Relaxed surfaces of CuPtPd (P3m1)

Miller indices refer to the conventional cell with roughly a = 2.7 Å, c = 6.6 Å. A slab's termination, or an adsorbate's site, needn't be the most stable one. Unless it was free, the lattice is the bulk crystal's, which may come from another functional.

A (0001) slab (2 Cu, 2 Pd and 2 Pt atoms), relaxed in RPBE with the first 2 atoms held:
6
Lattice="2.7665 0 0 -1.3832 2.3958 0 0 0 25.2763" pbc="T T F"
Pt 0 1.597 11.438
Pd 1.383 0.799 13.839
Pd 1.383 0.799 7.149
Cu 0 0 9.279
Cu 0 0 15.982
Pt 0 1.597 18.128

A (0001) slab with O added as an adsorbate (8 Cu, 1 O, 8 Pd and 8 Pt atoms), relaxed in RPBE with the first 16 atoms held:
25
Lattice="5.533 0 0 -2.7665 4.7917 0 0 0 25.2763" pbc="T T F"
Pt 0 1.597 5.898
Pt 2.766 1.597 5.898
Pt -1.383 3.993 5.898
Pt 1.383 3.993 5.898
Cu 0 0 8.044
Cu 2.766 0 8.044
Cu -1.383 2.396 8.044
Cu 1.383 2.396 8.044
Pd 1.383 0.799 10.188
Pd 4.15 0.799 10.188
Pd 0 3.194 10.188
Pd 2.766 3.194 10.188
Pt 0 1.597 12.589
Pt 2.766 1.597 12.589
Pt -1.383 3.993 12.589
Pt 1.383 3.993 12.589
Cu 2.774 0.004 14.749
Cu 5.526 0.004 14.749
Cu 4.15 2.387 14.749
Cu 1.383 2.396 14.763
Pd 4.15 0.799 16.878
Pd 1.383 0.854 16.915
Pd 0.048 3.167 16.915
Pd 2.719 3.167 16.915
O -1.383 3.993 18.07

A (0001) slab with O added as an adsorbate (8 Cu, 1 O, 8 Pd and 8 Pt atoms), relaxed in RPBE with the first 16 atoms held:
25
Lattice="5.533 0 0 -2.7665 4.7917 0 0 0 25.2763" pbc="T T F"
Pt 0 1.597 5.898
Pt 2.766 1.597 5.898
Pt -1.383 3.993 5.898
Pt 1.383 3.993 5.898
Cu 0 0 8.044
Cu 2.766 0 8.044
Cu -1.383 2.396 8.044
Cu 1.383 2.396 8.044
Pd 1.383 0.799 10.188
Pd 4.15 0.799 10.188
Pd 0 3.194 10.188
Pd 2.766 3.194 10.188
Pt 0 1.597 12.589
Pt 2.766 1.597 12.589
Pt -1.383 3.993 12.589
Pt 1.383 3.993 12.589
Cu 0 0 14.746
Cu 2.766 0.031 14.753
Cu 1.41 2.38 14.753
Cu 4.123 2.38 14.753
Pd 0 3.194 16.84
Pd 1.428 0.824 16.939
Pd 4.105 0.824 16.939
Pd 2.766 3.143 16.939
O 0 0 18.097

A (0001) slab with OH added as an adsorbate (8 Cu, 1 H, 1 O, 8 Pd and 8 Pt atoms), relaxed in RPBE with the first 16 atoms held:
26
Lattice="5.533 0 0 -2.7665 4.7917 0 0 0 25.2763" pbc="T T F"
Pt 0 1.597 5.898
Pt 2.766 1.597 5.898
Pt -1.383 3.993 5.898
Pt 1.383 3.993 5.898
Cu 0 0 8.044
Cu 2.766 0 8.044
Cu -1.383 2.396 8.044
Cu 1.383 2.396 8.044
Pd 1.383 0.799 10.188
Pd 4.15 0.799 10.188
Pd 0 3.194 10.188
Pd 2.766 3.194 10.188
Pt 0 1.597 12.589
Pt 2.766 1.597 12.589
Pt -1.383 3.993 12.589
Pt 1.383 3.993 12.589
Cu 2.749 0.017 14.735
Cu 4.126 2.402 14.735
Cu 1.415 2.377 14.777
Cu -2.764 4.79 14.758
Pd 4.106 0.824 16.837
Pd -0.02 3.206 16.822
Pd 1.356 0.837 16.941
Pd 2.719 3.199 16.941
O -1.944 4.317 18.612
H -2.685 4.745 19.082

A (0001) slab with OH added as an adsorbate (8 Cu, 1 H, 1 O, 8 Pd and 8 Pt atoms), relaxed in RPBE with the first 16 atoms held:
26
Lattice="5.533 0 0 -2.7665 4.7917 0 0 0 25.2763" pbc="T T F"
Pt 0 1.597 5.898
Pt 2.766 1.597 5.898
Pt -1.383 3.993 5.898
Pt 1.383 3.993 5.898
Cu 0 0 8.044
Cu 2.766 0 8.044
Cu -1.383 2.396 8.044
Cu 1.383 2.396 8.044
Pd 1.383 0.799 10.188
Pd 4.15 0.799 10.188
Pd 0 3.194 10.188
Pd 2.766 3.194 10.188
Pt 0 1.597 12.589
Pt 2.766 1.597 12.589
Pt -1.383 3.993 12.589
Pt 1.383 3.993 12.589
Cu 0 0 14.743
Cu 2.766 0 14.743
Cu -1.383 2.396 14.743
Cu 1.383 2.396 14.778
Pd 4.15 0.799 16.848
Pd 1.383 0.834 16.889
Pd 0.031 3.177 16.889
Pd 2.736 3.177 16.889
O -1.383 3.993 18.405
H -1.383 3.993 19.375

A (0001) slab with OH added as an adsorbate (8 Cu, 1 H, 1 O, 8 Pd and 8 Pt atoms), relaxed in RPBE with the first 16 atoms held:
26
Lattice="5.533 0 0 -2.7665 4.7917 0 0 0 25.2763" pbc="T T F"
Pt 0 1.597 5.898
Pt 2.766 1.597 5.898
Pt -1.383 3.993 5.898
Pt 1.383 3.993 5.898
Cu 0 0 8.044
Cu 2.766 0 8.044
Cu -1.383 2.396 8.044
Cu 1.383 2.396 8.044
Pd 1.383 0.799 10.188
Pd 4.15 0.799 10.188
Pd 0 3.194 10.188
Pd 2.766 3.194 10.188
Pt 0 1.597 12.589
Pt 2.766 1.597 12.589
Pt -1.383 3.993 12.589
Pt 1.383 3.993 12.589
Cu 0 0 14.744
Cu 2.766 0.036 14.751
Cu 1.415 2.378 14.751
Cu 4.118 2.378 14.751
Pd 0 3.194 16.832
Pd 1.402 0.81 16.9
Pd 4.131 0.81 16.9
Pd 2.766 3.173 16.9
O 0 0 18.468
H 0 0 19.439

A (0001) slab with OH added as an adsorbate (8 Cu, 1 H, 1 O, 8 Pd and 8 Pt atoms), relaxed in RPBE with the first 16 atoms held:
26
Lattice="5.533 0 0 -2.7665 4.7917 0 0 0 25.2763" pbc="T T F"
Pt 0 1.597 5.898
Pt 2.766 1.597 5.898
Pt -1.383 3.993 5.898
Pt 1.383 3.993 5.898
Cu 0 0 8.044
Cu 2.766 0 8.044
Cu -1.383 2.396 8.044
Cu 1.383 2.396 8.044
Pd 1.383 0.799 10.188
Pd 4.15 0.799 10.188
Pd 0 3.194 10.188
Pd 2.766 3.194 10.188
Pt 0 1.597 12.589
Pt 2.766 1.597 12.589
Pt -1.383 3.993 12.589
Pt 1.383 3.993 12.589
Cu 4.15 2.39 14.734
Cu 0.023 0.017 14.756
Cu 2.743 0.017 14.756
Cu 1.383 2.367 14.751
Pd 0.001 3.186 16.847
Pd 2.765 3.186 16.847
Pd 4.15 0.789 16.862
Pd 1.383 0.791 16.975
O 1.383 0.649 18.976
H 1.383 1.553 19.345
